Relaxed structures: I4/mmm Mn2Au(110) on P63/mmc InSe(0001)

3 cells of Mn2Au(110) on 4 of InSe(0001), with [3-31] along [11-20]; the film is strained by −0.6% and −4.8% in the plane and +2.9% along its normal. The learned potential PET-MAD placed the film on the substrate, for up to three pairs of terminations. DFT then relaxed up to 6 Å on each side of the interface, with the rest of the substrate held and the rest of the film rigid, and the same atoms of each slab alone.

The interface (15 Au, 24 In, 30 Mn and 24 Se atoms), relaxed in r2SCAN+rVV10:
93
Lattice="8.0513 0 0 -4.0256 6.9726 0 0 0 48" pbc="T T F"
Se 0.006 2.33 7.117
Se 4.032 2.33 7.117
Se -2.006 5.816 7.117
Se 2.019 5.816 7.117
In 2.019 1.17 8.386
In 6.044 1.17 8.386
In 0.006 4.656 8.386
In 4.032 4.656 8.386
In 2.013 1.162 11.184
In 6.038 1.162 11.184
In 0 4.648 11.184
In 4.026 4.648 11.184
Se 0 2.324 12.452
Se 4.026 2.324 12.452
Se -2.013 5.81 12.452
Se 2.013 5.81 12.452
Se 2.013 1.162 15.581
Se 6.038 1.162 15.581
Se 0 4.648 15.581
Se 4.026 4.648 15.581
In 0 2.324 16.849
In 4.026 2.324 16.849
In -2.013 5.81 16.849
In 2.013 5.81 16.849
In 0 2.324 19.64
In 4.026 2.324 19.64
In -2.013 5.81 19.64
In 2.013 5.81 19.64
Se 2.013 1.162 20.907
Se 6.038 1.162 20.907
Se 0 4.648 20.907
Se 4.026 4.648 20.907
Se 0 2.324 24.036
Se 4.026 2.324 24.036
Se -2.013 5.81 24.036
Se 2.013 5.81 24.036
In -0.006 4.648 25.225
In 6.058 1.163 25.33
In 4.034 4.668 25.333
In 2.015 1.167 25.383
In 5.126 2.961 27.58
In 3.26 6.537 27.582
In 0.045 4.679 28
In 2.191 1.27 28.381
Se 4.793 0.207 28.863
Se 2.553 4.055 28.868
Se -0.5 2.146 29.08
Se -2.407 5.467 29.081
Mn 0.966 2.121 31.225
Mn -1.719 6.764 31.242
Mn 6.34 2.129 31.333
Mn 2.326 4.457 31.319
Mn 5 4.453 31.335
Mn 0.981 6.779 31.311
Au 3.651 2.122 31.391
Au -0.346 4.459 31.451
Au 3.647 6.771 31.461
Au 1.669 0.982 33.644
Mn 4.363 0.973 33.705
Mn 7.031 0.998 33.72
Mn 0.341 3.288 33.706
Mn 3.009 3.317 33.705
Au 5.7 3.307 33.697
Mn -1.021 5.649 33.703
Au 1.673 5.632 33.69
Mn 4.363 5.615 33.721
Au 3.682 2.143 36.062
Mn 6.374 2.129 36.062
Mn 0.99 2.157 36.062
Au -0.344 4.467 36.062
Mn 2.348 4.453 36.062
Mn 5.015 4.481 36.062
Mn -1.678 6.777 36.062
Mn 0.99 6.806 36.062
Au 3.682 6.791 36.062
Au 1.669 0.981 38.468
Mn 4.361 0.967 38.468
Mn 7.028 0.995 38.468
Mn 0.335 3.291 38.468
Mn 3.003 3.319 38.468
Au 5.694 3.305 38.468
Mn -1.023 5.644 38.468
Au 1.669 5.629 38.468
Mn 4.361 5.615 38.468
Au 3.682 2.143 40.875
Mn 6.374 2.129 40.875
Mn 0.99 2.157 40.875
Au -0.344 4.467 40.875
Mn 2.348 4.453 40.875
Mn 5.015 4.481 40.875
Mn -1.678 6.777 40.875
Mn 0.99 6.806 40.875
Au 3.682 6.791 40.875

The strained slab of I4/mmm Mn2Au(110) alone (15 Au and 30 Mn atoms), relaxed in r2SCAN+rVV10:
45
Lattice="8.0513 0 0 -4.0256 6.9726 0 0 0 23.04" pbc="T T F"
Au 3.688 2.144 6.766
Mn 6.377 2.134 6.758
Mn 1 2.153 6.758
Au -0.337 4.468 6.766
Mn 2.352 4.459 6.758
Mn 5.026 4.477 6.758
Mn -1.674 6.783 6.758
Mn 1 6.801 6.758
Au 3.688 6.792 6.766
Au 1.673 0.981 9.146
Mn 4.361 0.973 9.135
Mn 7.037 0.989 9.135
Mn 0.335 3.297 9.135
Mn 3.012 3.313 9.135
Au 5.699 3.305 9.146
Mn -1.014 5.637 9.135
Au 1.673 5.629 9.146
Mn 4.361 5.621 9.135
Au 3.682 2.141 11.52
Mn 6.374 2.127 11.52
Mn 0.99 2.155 11.52
Au -0.344 4.465 11.52
Mn 2.348 4.451 11.52
Mn 5.016 4.48 11.52
Mn -1.677 6.775 11.52
Mn 0.99 6.804 11.52
Au 3.682 6.79 11.52
Au 1.669 0.979 13.926
Mn 4.361 0.965 13.926
Mn 7.028 0.993 13.926
Mn 0.335 3.289 13.926
Mn 3.003 3.317 13.926
Au 5.695 3.303 13.926
Mn -1.023 5.642 13.926
Au 1.669 5.628 13.926
Mn 4.361 5.613 13.926
Au 3.682 2.141 16.333
Mn 6.374 2.127 16.333
Mn 0.99 2.155 16.333
Au -0.344 4.465 16.333
Mn 2.348 4.451 16.333
Mn 5.016 4.48 16.333
Mn -1.677 6.775 16.333
Mn 0.99 6.804 16.333
Au 3.682 6.79 16.333
